Relaxed structures from a DFT study of Sc on Si's site at the single Shockley stacking fault (4,2) on (0001) in SiC (P63mc)

They can include metastable forms and reference structures, such as a clean host or a free molecule. Learned potentials proposed many of the starting structures, and made any amorphous part.

A guest at one site (C144ScSi143, charge -1), relaxed in r2SCAN:
288
Lattice="9.2357 -5.3322 0 0 10.6644 0 -1.5393 -0.8887 30.214" pbc="T T T"
Si 4.618 -2.666 0.001
Si 7.696 -2.666 0.001
Si 0 0 0.001
Si 3.078 0 0.001
Si 6.157 0 0.001
Si 1.539 2.666 0.001
Si 4.618 2.666 0.001
Si 7.696 2.666 0.001
Si 0 5.332 0.001
Si 3.078 5.332 0.001
Si 6.157 5.332 0.001
Si 1.539 7.998 0.001
C 4.618 -2.666 1.892
C 7.696 -2.666 1.893
C 0 0 1.893
C 3.078 0 1.892
C 6.157 0 1.892
C 1.539 2.666 1.892
C 4.618 2.666 1.892
C 7.696 2.666 1.893
C 0 5.332 1.892
C 3.078 5.332 1.892
C 6.157 5.332 1.893
C 1.539 7.998 1.893
Si 6.157 -3.555 2.519
Si 1.539 -0.889 2.519
Si 4.618 -0.889 2.518
Si 7.696 -0.889 2.518
Si 0 1.777 2.519
Si 3.078 1.777 2.519
Si 6.157 1.777 2.518
Si 1.539 4.443 2.518
Si 4.618 4.443 2.518
Si 7.696 4.443 2.519
Si 0 7.11 2.519
Si 3.079 7.11 2.518
C 6.157 -3.555 4.403
C 1.539 -0.889 4.403
C 4.618 -0.889 4.402
C 7.697 -0.889 4.402
C 0 1.777 4.403
C 3.078 1.777 4.403
C 6.157 1.777 4.402
C 1.539 4.444 4.402
C 4.618 4.443 4.402
C 7.696 4.443 4.403
C 0 7.11 4.403
C 3.079 7.109 4.402
Si 7.697 -4.444 5.033
Si 3.079 -1.778 5.033
Si 6.158 -1.777 5.032
Si 1.539 0.888 5.033
Si 4.618 0.888 5.032
Si 7.696 0.889 5.032
Si 0 3.555 5.033
Si 3.078 3.555 5.032
Si 6.157 3.554 5.033
Si 1.54 6.221 5.032
Si 4.618 6.22 5.032
Si 0 8.887 5.033
C 7.697 -4.444 6.914
C 3.08 -1.778 6.914
C 6.158 -1.777 6.913
C 1.539 0.888 6.914
C 4.618 0.887 6.913
C 7.695 0.889 6.913
C 0 3.556 6.914
C 3.077 3.555 6.913
C 6.156 3.554 6.914
C 1.54 6.222 6.913
C 4.618 6.219 6.913
C 0 8.887 6.914
Si 4.621 -2.668 7.548
Si 4.614 2.664 7.548
Si 0 5.336 7.548
Si 7.696 -2.666 7.551
Si 0 0 7.553
Si 3.078 0 7.551
Si 6.157 0 7.552
Si 1.539 2.666 7.551
Si 7.696 2.666 7.551
Si 3.078 5.332 7.552
Si 6.157 5.332 7.551
Si 1.539 7.998 7.551
C 4.626 -2.671 9.431
C 7.698 -2.666 9.436
C 0 0 9.44
C 3.078 -0.002 9.436
C 6.157 0 9.441
C 1.537 2.667 9.436
C 4.61 2.661 9.431
C 7.695 2.667 9.436
C 0 5.341 9.431
C 3.078 5.332 9.441
C 6.157 5.33 9.436
C 1.541 7.999 9.436
Si 7.697 -4.444 10.074
Si 3.089 -1.783 10.058
Si 6.161 -1.779 10.071
Si 1.539 0.888 10.074
Si 4.614 0.886 10.071
Si 7.696 0.892 10.071
Si 6.147 3.549 10.058
Si 0 3.566 10.058
Si 3.075 3.553 10.071
Si 1.539 6.225 10.071
Si 4.621 6.219 10.071
Si 0 8.887 10.074
C 3.099 -1.79 11.923
C 6.136 3.543 11.923
C 0 3.579 11.923
C 7.698 -4.445 11.954
C 6.164 -1.779 11.954
C 1.538 0.888 11.954
C 4.613 0.884 11.954
C 7.694 0.895 11.954
C 3.072 3.553 11.954
C 1.541 6.227 11.954
C 4.623 6.216 11.954
C 0 8.889 11.954
Si 6.163 -3.559 12.59
Si 1.567 -0.905 12.577
Si 4.623 -0.896 12.586
Si 7.699 -0.881 12.586
Si 0 1.809 12.577
Si 3.072 1.774 12.59
Si 6.148 1.776 12.586
Si 4.612 4.436 12.586
Si 7.668 4.427 12.577
Si 1.536 4.452 12.586
Si 0 7.117 12.59
Si 3.087 7.108 12.586
C 1.71 -0.988 14.401
C 0 1.975 14.401
C 7.525 4.344 14.401
C 6.164 -3.559 14.476
C 4.65 -0.897 14.475
C 7.687 -0.857 14.475
C 3.072 1.773 14.476
C 6.133 1.753 14.475
C 4.585 4.435 14.475
C 1.548 4.476 14.475
C 0 7.117 14.476
C 3.102 7.086 14.475
Si 4.627 -2.672 15.099
Si 7.702 -2.636 15.088
Sc 0 0 15.117
Si 3.102 -0.02 15.088
Si 6.157 0 15.1
Si 1.534 2.696 15.088
Si 4.609 2.661 15.099
Si 7.667 2.655 15.088
Si 0 5.343 15.099
Si 3.078 5.332 15.1
Si 6.133 5.312 15.088
Si 1.568 7.987 15.088
C 4.619 -2.667 16.995
C 7.697 -2.667 16.995
C 3.078 -0.001 16.995
C 6.157 0 16.995
C 1.538 2.665 16.995
C 4.617 2.665 16.995
C 7.696 2.667 16.995
C 0 5.333 16.995
C 3.078 5.332 16.995
C 6.158 5.331 16.995
C 1.539 7.999 16.995
C 0 0 17.228
Si 3.076 -1.776 17.622
Si 6.159 -1.778 17.621
Si 4.616 0.887 17.621
Si 7.695 0.891 17.621
Si 0 3.552 17.622
Si 3.076 3.554 17.621
Si 6.159 3.556 17.622
Si 1.54 6.223 17.621
Si 4.619 6.219 17.621
Si 7.695 -4.443 17.661
Si 1.54 0.889 17.661
Si 0 8.885 17.661
C 3.076 -1.776 19.527
C 6.155 -1.775 19.524
C 4.621 0.89 19.524
C 7.696 0.885 19.524
C 0 3.552 19.527
C 3.081 3.557 19.524
C 6.159 3.556 19.527
C 1.54 6.218 19.524
C 4.615 6.222 19.524
C 7.675 -4.431 19.559
C 1.561 0.901 19.559
C 0 8.862 19.559
Si 4.616 -2.665 20.142
Si 0 0 20.132
Si 6.157 0 20.142
Si 4.619 2.667 20.142
Si 0 5.33 20.142
Si 3.078 5.332 20.142
Si 7.691 -2.662 20.154
Si 3.085 0.002 20.154
Si 1.544 2.67 20.154
Si 7.695 2.659 20.154
Si 6.15 5.334 20.154
Si 1.541 7.991 20.154
C 4.619 -2.667 22.037
C 7.696 -2.661 22.045
C 0 0 22.036
C 3.083 -0.003 22.045
C 6.157 0 22.037
C 1.539 2.671 22.045
C 4.616 2.665 22.037
C 7.692 2.663 22.045
C 0 5.333 22.037
C 3.078 5.332 22.037
C 6.152 5.33 22.045
C 1.544 7.995 22.045
Si 6.157 -3.555 22.666
Si 1.539 -0.889 22.664
Si 4.62 -0.891 22.667
Si 7.697 -0.886 22.667
Si 0 1.777 22.664
Si 3.078 1.777 22.666
Si 6.154 1.776 22.667
Si 1.539 4.446 22.667
Si 4.616 4.442 22.667
Si 7.697 4.444 22.664
Si 0 7.11 22.666
Si 3.081 7.108 22.667
C 6.157 -3.555 24.563
C 1.539 -0.889 24.562
C 4.619 -0.89 24.564
C 7.697 -0.887 24.564
C 0 1.777 24.562
C 3.078 1.777 24.563
C 6.155 1.776 24.564
C 1.539 4.445 24.564
C 4.616 4.442 24.564
C 7.696 4.443 24.562
C 0 7.11 24.563
C 3.08 7.109 24.564
Si 4.619 -2.667 25.184
Si 7.697 -2.666 25.182
Si 0 0 25.182
Si 3.079 -0.001 25.182
Si 6.157 0 25.184
Si 1.539 2.666 25.182
Si 4.617 2.665 25.184
Si 7.696 2.666 25.182
Si 0 5.333 25.184
Si 3.078 5.332 25.184
Si 6.157 5.331 25.182
Si 1.54 7.998 25.182
C 4.618 -2.666 27.074
C 7.696 -2.666 27.072
C 0 0 27.072
C 3.079 0 27.072
C 6.157 0 27.074
C 1.539 2.666 27.072
C 4.617 2.666 27.074
C 7.696 2.666 27.072
C 0 5.332 27.074
C 3.078 5.332 27.074
C 6.157 5.332 27.072
C 1.539 7.998 27.072
Si 7.696 -4.444 27.696
Si 3.078 -1.778 27.697
Si 6.157 -1.778 27.697
Si 1.539 0.888 27.696
Si 4.618 0.888 27.697
Si 7.696 0.889 27.697
Si 0 3.555 27.697
Si 3.078 3.555 27.697
Si 6.157 3.555 27.697
Si 1.539 6.221 27.697
Si 4.618 6.221 27.697
Si 0 8.887 27.696
C 7.696 -4.444 29.584
C 3.078 -1.778 29.584
C 6.157 -1.778 29.585
C 1.539 0.888 29.584
C 4.618 0.888 29.585
C 7.696 0.889 29.585
C 0 3.555 29.584
C 3.078 3.555 29.585
C 6.157 3.555 29.584
C 1.539 6.221 29.585
C 4.618 6.221 29.585
C 0 8.887 29.584

A guest at one site (C144ScSi143, charge -1), relaxed in r2SCAN:
288
Lattice="9.2357 -5.3322 0 0 10.6644 0 -1.5393 -0.8887 30.214" pbc="T T T"
Si 4.618 -2.667 0.003
Si 7.697 -2.667 0.003
Si 0.001 -0.001 0.002
Si 3.079 -0.001 0.002
Si 6.158 -0.001 0.002
Si 1.54 2.665 0.002
Si 4.619 2.666 0.002
Si 7.697 2.666 0.003
Si 0.001 5.332 0.003
Si 3.079 5.332 0.002
Si 6.158 5.332 0.003
Si 1.54 7.998 0.003
C 4.618 -2.667 1.896
C 7.697 -2.667 1.896
C 0.001 -0.001 1.896
C 3.079 -0.001 1.896
C 6.158 -0.001 1.896
C 1.54 2.666 1.896
C 4.619 2.666 1.896
C 7.697 2.666 1.896
C 0.001 5.332 1.896
C 3.079 5.332 1.896
C 6.158 5.332 1.896
C 1.54 7.998 1.896
Si 6.158 -3.555 2.52
Si 1.54 -0.889 2.52
Si 4.619 -0.889 2.52
Si 7.697 -0.889 2.52
Si 0.001 1.777 2.52
Si 3.079 1.777 2.52
Si 6.158 1.777 2.52
Si 1.54 4.443 2.52
Si 4.619 4.443 2.52
Si 7.697 4.443 2.52
Si 0.001 7.109 2.52
Si 3.079 7.109 2.52
C 6.158 -3.555 4.406
C 1.54 -0.889 4.406
C 4.619 -0.889 4.405
C 7.697 -0.889 4.406
C 0.001 1.777 4.406
C 3.079 1.777 4.406
C 6.158 1.777 4.406
C 1.54 4.443 4.405
C 4.618 4.443 4.406
C 7.697 4.443 4.406
C 0.001 7.109 4.406
C 3.079 7.109 4.406
Si 7.697 -4.444 5.034
Si 3.079 -1.778 5.034
Si 6.158 -1.778 5.034
Si 1.54 0.888 5.034
Si 4.619 0.888 5.034
Si 7.697 0.888 5.034
Si 0.001 3.554 5.034
Si 3.079 3.554 5.034
Si 6.158 3.554 5.034
Si 1.54 6.22 5.034
Si 4.619 6.22 5.034
Si 0 8.887 5.034
C 7.697 -4.445 6.917
C 3.08 -1.778 6.917
C 6.158 -1.778 6.918
C 1.54 0.888 6.917
C 4.618 0.888 6.917
C 7.697 0.888 6.918
C 0.001 3.555 6.917
C 3.079 3.554 6.917
C 6.158 3.554 6.918
C 1.54 6.22 6.918
C 4.618 6.22 6.918
C 0 8.887 6.917
Si 4.619 -2.667 7.553
Si 7.698 -2.667 7.551
Si 0.001 -0.001 7.553
Si 3.079 -0.001 7.553
Si 6.158 -0.001 7.553
Si 1.54 2.665 7.553
Si 4.618 2.665 7.551
Si 7.697 2.665 7.553
Si 0 5.332 7.553
Si 3.079 5.332 7.553
Si 6.157 5.332 7.553
Si 1.54 7.999 7.551
C 4.619 -2.667 9.441
C 7.699 -2.668 9.437
C 0.001 0 9.44
C 3.079 0 9.44
C 6.158 -0.001 9.441
C 1.54 2.665 9.44
C 4.616 2.664 9.437
C 7.696 2.665 9.441
C 0.001 5.332 9.441
C 3.079 5.332 9.441
C 6.157 5.331 9.441
C 1.54 8 9.437
Si 7.697 -4.444 10.07
Si 3.079 -1.778 10.07
Si 6.161 -1.78 10.068
Si 1.54 0.888 10.073
Si 4.618 0.888 10.07
Si 7.697 0.888 10.073
Si 0.001 3.554 10.07
Si 3.079 3.554 10.07
Si 6.154 3.552 10.068
Si 1.54 6.225 10.068
Si 4.618 6.22 10.073
Si 0.001 8.887 10.07
C 7.697 -4.446 11.95
C 3.08 -1.777 11.95
C 6.166 -1.783 11.944
C 4.618 0.886 11.95
C 6.149 3.549 11.944
C 0.002 3.554 11.95
C 3.077 3.554 11.95
C 1.54 6.23 11.944
C -0.001 8.888 11.95
C 1.54 0.888 11.953
C 7.697 0.888 11.955
C 4.618 6.22 11.955
Si 6.161 -3.558 12.587
Si 1.54 -0.889 12.59
Si 4.628 -0.895 12.574
Si 7.701 -0.891 12.587
Si 0.001 1.776 12.59
Si 3.078 1.776 12.59
Si 6.154 1.775 12.587
Si 4.615 4.441 12.587
Si 7.687 4.437 12.574
Si 1.54 4.454 12.574
Si 0 7.113 12.587
Si 3.079 7.113 12.587
C 4.64 -0.902 14.439
C 7.675 4.43 14.439
C 1.54 4.468 14.439
C 6.163 -3.561 14.47
C 1.54 -0.887 14.47
C 7.704 -0.892 14.47
C 0.002 1.776 14.47
C 3.077 1.776 14.47
C 6.152 1.772 14.47
C 4.611 4.441 14.47
C -0.001 7.116 14.47
C 3.081 7.116 14.47
Si 4.628 -2.669 15.101
Si 7.704 -2.671 15.106
Si -0.028 -0.017 15.092
Si 3.108 -0.017 15.092
Si 6.164 -0.008 15.101
Si 1.54 2.698 15.092
Si 4.611 2.661 15.106
Si 7.688 2.664 15.101
Si 0.004 5.34 15.101
Si 3.076 5.34 15.101
Si 6.152 5.324 15.101
Si 1.54 8.006 15.106
C -0.174 -0.101 16.916
C 3.253 -0.101 16.916
C 1.54 2.866 16.916
C 4.644 -2.692 16.989
C 7.705 -2.672 16.992
C 6.192 -0.01 16.989
C 7.672 2.641 16.989
C 4.61 2.66 16.992
C 6.124 5.322 16.989
C -0.008 5.366 16.989
C 3.088 5.366 16.989
C 1.54 8.007 16.992
Si 7.672 -4.469 17.608
Si 3.112 -1.788 17.608
Si 6.168 -1.784 17.618
Sc 1.54 0.888 17.626
Si 4.643 0.864 17.608
Si 7.697 0.888 17.62
Si 6.147 3.548 17.618
Si 0.009 3.588 17.608
Si 3.071 3.588 17.608
Si 1.54 6.232 17.618
Si 4.618 6.22 17.62
Si -0.033 8.877 17.608
C 7.697 -4.449 19.519
C 3.083 -1.776 19.519
C 6.16 -1.779 19.518
C 4.619 0.883 19.519
C 7.697 0.888 19.522
C 0.004 3.557 19.519
C 3.075 3.557 19.519
C 6.156 3.553 19.518
C 1.54 6.222 19.518
C 4.618 6.22 19.522
C -0.004 8.888 19.519
C 1.54 0.888 19.733
Si 4.619 -2.666 20.14
Si 7.701 -2.669 20.133
Si 6.157 -0.002 20.14
Si 4.614 2.663 20.133
Si 7.696 2.667 20.14
Si 0.002 5.331 20.14
Si 3.078 5.331 20.14
Si 6.158 5.33 20.14
Si 1.54 8.002 20.133
Si 0.001 0 20.177
Si 3.078 0 20.177
Si 1.54 2.664 20.177
C 4.622 -2.668 22.037
C 7.699 -2.668 22.033
C 6.16 -0.004 22.037
C 4.616 2.664 22.033
C 7.693 2.665 22.037
C 0.002 5.335 22.037
C 3.078 5.335 22.037
C 6.155 5.328 22.037
C 1.54 8 22.033
C -0.018 -0.012 22.07
C 3.098 -0.012 22.07
C 1.54 2.687 22.07
Si 6.16 -3.558 22.66
Si 1.54 -0.889 22.67
Si 4.627 -0.894 22.677
Si 7.7 -0.89 22.66
Si 0.001 1.776 22.67
Si 3.079 1.776 22.67
Si 6.156 1.774 22.66
Si 4.615 4.442 22.66
Si 7.688 4.438 22.677
Si 1.54 4.453 22.677
Si 0 7.112 22.66
Si 3.08 7.112 22.66
C 6.159 -3.557 24.562
C 1.54 -0.89 24.569
C 4.625 -0.893 24.573
C 7.699 -0.89 24.562
C 0 1.777 24.569
C 3.08 1.777 24.569
C 6.156 1.775 24.562
C 4.616 4.443 24.562
C 7.69 4.439 24.573
C 1.54 4.451 24.573
C 0 7.111 24.562
C 3.08 7.111 24.562
Si 4.621 -2.669 25.184
Si 7.697 -2.667 25.183
Si -0.002 -0.002 25.183
Si 3.081 -0.002 25.183
Si 6.161 -0.002 25.184
Si 1.54 2.668 25.183
Si 4.618 2.665 25.183
Si 7.695 2.663 25.184
Si 0 5.335 25.184
Si 3.08 5.335 25.184
Si 6.155 5.33 25.184
Si 1.54 7.998 25.183
C 4.619 -2.668 27.077
C 7.696 -2.666 27.075
C 0 -0.001 27.076
C 3.08 -0.001 27.076
C 6.159 0 27.077
C 1.54 2.666 27.076
C 4.619 2.666 27.075
C 7.697 2.664 27.077
C 0 5.333 27.077
C 3.08 5.333 27.077
C 6.156 5.332 27.077
C 1.54 7.997 27.075
Si 7.697 -4.444 27.697
Si 3.079 -1.779 27.697
Si 6.158 -1.778 27.698
Si 1.54 0.888 27.697
Si 4.619 0.888 27.697
Si 7.697 0.888 27.7
Si 0 3.554 27.697
Si 3.08 3.554 27.697
Si 6.158 3.554 27.698
Si 1.54 6.22 27.698
Si 4.618 6.22 27.7
Si 0.001 8.886 27.697
C 7.697 -4.444 29.587
C 3.079 -1.778 29.587
C 6.158 -1.778 29.588
C 1.54 0.888 29.587
C 4.619 0.888 29.587
C 7.697 0.888 29.589
C 0 3.554 29.587
C 3.079 3.554 29.587
C 6.158 3.554 29.588
C 1.54 6.22 29.588
C 4.619 6.22 29.589
C 0.001 8.886 29.587

A guest at one site (C144ScSi143, charge -1), relaxed in r2SCAN:
288
Lattice="9.2357 -5.3322 0 0 10.6644 0 -1.5393 -0.8887 30.214" pbc="T T T"
Si 4.618 -2.666 -0.001
Si 7.697 -2.666 -0.001
Si 0 0 0
Si 3.079 0 0
Si 6.157 0 0
Si 1.539 2.666 0
Si 4.618 2.666 0
Si 7.696 2.666 -0.001
Si 0 5.332 -0.001
Si 3.079 5.332 0
Si 6.157 5.332 -0.001
Si 1.539 7.998 -0.001
C 4.618 -2.666 1.888
C 7.697 -2.666 1.888
C 0 0 1.89
C 3.079 0 1.89
C 6.157 0 1.889
C 1.54 2.666 1.89
C 4.618 2.666 1.89
C 7.696 2.666 1.888
C 0 5.331 1.888
C 3.079 5.332 1.89
C 6.157 5.331 1.888
C 1.54 7.998 1.888
Si 6.157 -3.555 2.514
Si 1.539 -0.889 2.518
Si 4.618 -0.889 2.518
Si 7.697 -0.889 2.517
Si 0 1.777 2.518
Si 3.079 1.777 2.519
Si 6.157 1.777 2.518
Si 1.539 4.443 2.518
Si 4.618 4.443 2.518
Si 7.696 4.443 2.517
Si 0 7.109 2.514
Si 3.079 7.11 2.517
C 6.157 -3.555 4.393
C 1.539 -0.889 4.4
C 4.618 -0.889 4.4
C 7.697 -0.889 4.399
C 0 1.777 4.4
C 3.079 1.777 4.401
C 6.157 1.777 4.4
C 1.539 4.443 4.4
C 4.618 4.443 4.4
C 7.696 4.443 4.399
C 0 7.109 4.393
C 3.079 7.11 4.399
Si 7.694 -4.443 5.028
Si 3.079 -1.777 5.033
Si 6.158 -1.78 5.028
Si 1.539 0.888 5.034
Si 4.618 0.888 5.034
Si 7.699 0.889 5.028
Si 0 3.554 5.033
Si 3.079 3.555 5.034
Si 6.157 3.554 5.033
Si 1.538 6.222 5.028
Si 4.62 6.222 5.028
Si -0.001 8.884 5.028
C 7.691 -4.443 6.906
C 3.079 -1.777 6.913
C 6.159 -1.782 6.906
C 1.537 0.887 6.914
C 4.62 0.887 6.914
C 7.701 0.889 6.906
C 0 3.554 6.913
C 3.079 3.557 6.914
C 6.157 3.554 6.913
C 1.536 6.225 6.906
C 4.621 6.225 6.906
C -0.002 8.882 6.906
Si -0.01 -0.006 7.539
Si 6.167 -0.006 7.539
Si 3.079 5.343 7.539
Si 4.619 -2.664 7.551
Si 7.698 -2.669 7.551
Si 3.079 0 7.555
Si 1.54 2.666 7.555
Si 4.618 2.666 7.555
Si 7.695 2.663 7.551
Si 0.003 5.332 7.551
Si 6.154 5.332 7.551
Si 1.538 8 7.551
C 4.621 -2.66 9.439
C 7.701 -2.672 9.439
C -0.022 -0.013 9.409
C 3.079 0.002 9.441
C 6.179 -0.013 9.409
C 1.541 2.665 9.441
C 4.616 2.665 9.441
C 7.692 2.66 9.439
C 0.007 5.331 9.439
C 6.15 5.331 9.439
C 3.079 5.358 9.409
C 1.536 8.005 9.439
Si 7.69 -4.451 10.071
Si 3.079 -1.771 10.073
Si 6.166 -1.779 10.071
Si 1.51 0.872 10.062
Si 4.647 0.872 10.062
Si 7.703 0.881 10.071
Si 0.006 3.551 10.073
Si 3.079 3.588 10.062
Si 6.151 3.551 10.073
Si 1.542 6.23 10.071
Si 4.615 6.23 10.071
Si -0.009 8.885 10.071
C 1.366 0.789 11.885
C 4.791 0.789 11.885
C 3.078 3.754 11.885
C 7.664 -4.452 11.959
C 3.078 -1.77 11.958
C 6.181 -1.802 11.959
C 7.729 0.88 11.959
C 0.007 3.551 11.958
C 6.15 3.551 11.958
C 1.53 6.253 11.959
C 4.627 6.253 11.959
C -0.024 8.863 11.959
Si 6.157 -3.555 12.585
Si 1.51 -0.9 12.573
Si 4.647 -0.9 12.573
Si 7.706 -0.894 12.583
Si -0.024 1.757 12.573
Sc 3.078 1.777 12.594
Si 6.181 1.757 12.573
Si 7.687 4.438 12.583
Si 1.544 4.474 12.573
Si 4.613 4.474 12.573
Si 0 7.109 12.585
Si 3.078 7.12 12.583
C 6.157 -3.555 14.482
C 1.54 -0.888 14.48
C 4.617 -0.888 14.48
C 7.697 -0.889 14.479
C 0.001 1.777 14.48
C 6.156 1.777 14.48
C 1.539 4.443 14.48
C 4.617 4.443 14.48
C 7.695 4.443 14.479
C 0 7.109 14.482
C 3.078 7.111 14.479
C 3.078 1.777 14.704
Si 4.617 -2.664 15.102
Si 7.698 -2.667 15.102
Si 0.002 0.001 15.1
Si 3.078 0.001 15.14
Si 6.155 0.001 15.1
Si 1.54 2.665 15.14
Si 4.616 2.665 15.14
Si 7.694 2.665 15.102
Si 0.001 5.331 15.102
Si 3.078 5.33 15.1
Si 6.155 5.331 15.102
Si 1.54 8 15.102
C 4.617 -2.669 17
C 7.694 -2.664 17
C 0.001 0 16.999
C 3.078 -0.023 17.034
C 6.156 0 16.999
C 1.519 2.677 17.034
C 4.638 2.677 17.034
C 7.698 2.668 17
C -0.003 5.333 17
C 3.078 5.331 16.999
C 6.16 5.333 17
C 1.54 7.995 17
Si 7.697 -4.441 17.624
Si 3.078 -1.788 17.64
Si 6.154 -1.778 17.624
Si 1.539 0.889 17.633
Si 4.617 0.889 17.633
Si 7.695 0.891 17.624
Si -0.009 3.56 17.64
Si 3.078 3.554 17.633
Si 6.166 3.56 17.64
Si 1.538 6.218 17.624
Si 4.619 6.218 17.624
Si 0.002 8.887 17.624
C 7.697 -4.442 19.525
C 3.078 -1.786 19.536
C 6.155 -1.778 19.525
C 1.538 0.888 19.532
C 4.618 0.888 19.532
C 7.695 0.89 19.525
C -0.007 3.559 19.536
C 3.078 3.555 19.532
C 6.164 3.559 19.536
C 1.538 6.219 19.525
C 4.619 6.219 19.525
C 0.002 8.887 19.525
Si 4.618 -2.669 20.147
Si 7.693 -2.665 20.147
Si 0 0 20.145
Si 3.078 -0.003 20.146
Si 6.157 0 20.145
Si 1.537 2.667 20.146
Si 4.62 2.667 20.146
Si 7.699 2.667 20.147
Si -0.003 5.334 20.147
Si 3.078 5.332 20.145
Si 6.159 5.334 20.147
Si 1.539 7.995 20.147
C 4.619 -2.667 22.039
C 7.695 -2.667 22.039
C -0.001 -0.001 22.037
C 3.078 -0.001 22.038
C 6.158 -0.001 22.037
C 1.538 2.666 22.038
C 4.618 2.666 22.038
C 7.698 2.665 22.039
C -0.001 5.333 22.039
C 3.078 5.333 22.037
C 6.157 5.333 22.039
C 1.538 7.997 22.039
Si 6.157 -3.555 22.667
Si 1.539 -0.889 22.664
Si 4.618 -0.889 22.664
Si 7.696 -0.889 22.665
Si -0.001 1.777 22.664
Si 3.078 1.777 22.664
Si 6.157 1.777 22.664
Si 1.539 4.444 22.664
Si 4.618 4.444 22.664
Si 7.696 4.443 22.665
Si 0 7.109 22.667
Si 3.078 7.109 22.665
C 6.157 -3.555 24.562
C 1.539 -0.889 24.56
C 4.618 -0.889 24.56
C 7.696 -0.889 24.56
C 0 1.777 24.56
C 3.078 1.777 24.559
C 6.157 1.777 24.56
C 1.539 4.443 24.56
C 4.618 4.443 24.56
C 7.696 4.443 24.56
C 0 7.109 24.562
C 3.078 7.109 24.56
Si 4.618 -2.666 25.182
Si 7.696 -2.666 25.182
Si 0 0 25.182
Si 3.078 0 25.181
Si 6.157 0 25.182
Si 1.539 2.666 25.181
Si 4.618 2.666 25.181
Si 7.696 2.666 25.182
Si 0 5.332 25.182
Si 3.078 5.332 25.182
Si 6.157 5.332 25.182
Si 1.539 7.998 25.182
C 4.618 -2.666 27.07
C 7.696 -2.666 27.07
C 0 0 27.069
C 3.078 0 27.069
C 6.157 0 27.069
C 1.539 2.666 27.069
C 4.618 2.666 27.069
C 7.696 2.666 27.07
C 0 5.332 27.07
C 3.078 5.332 27.069
C 6.157 5.332 27.07
C 1.539 7.998 27.07
Si 7.696 -4.444 27.696
Si 3.078 -1.778 27.696
Si 6.157 -1.778 27.695
Si 1.539 0.888 27.695
Si 4.618 0.888 27.695
Si 7.696 0.888 27.695
Si 0 3.554 27.696
Si 3.078 3.554 27.695
Si 6.157 3.554 27.696
Si 1.539 6.22 27.695
Si 4.618 6.221 27.695
Si 0 8.887 27.696
C 7.697 -4.444 29.581
C 3.078 -1.777 29.581
C 6.157 -1.778 29.581
C 1.539 0.888 29.581
C 4.618 0.888 29.581
C 7.696 0.888 29.581
C 0 3.554 29.581
C 3.078 3.554 29.581
C 6.157 3.554 29.581
C 1.539 6.22 29.581
C 4.618 6.221 29.581
C 0 8.887 29.581
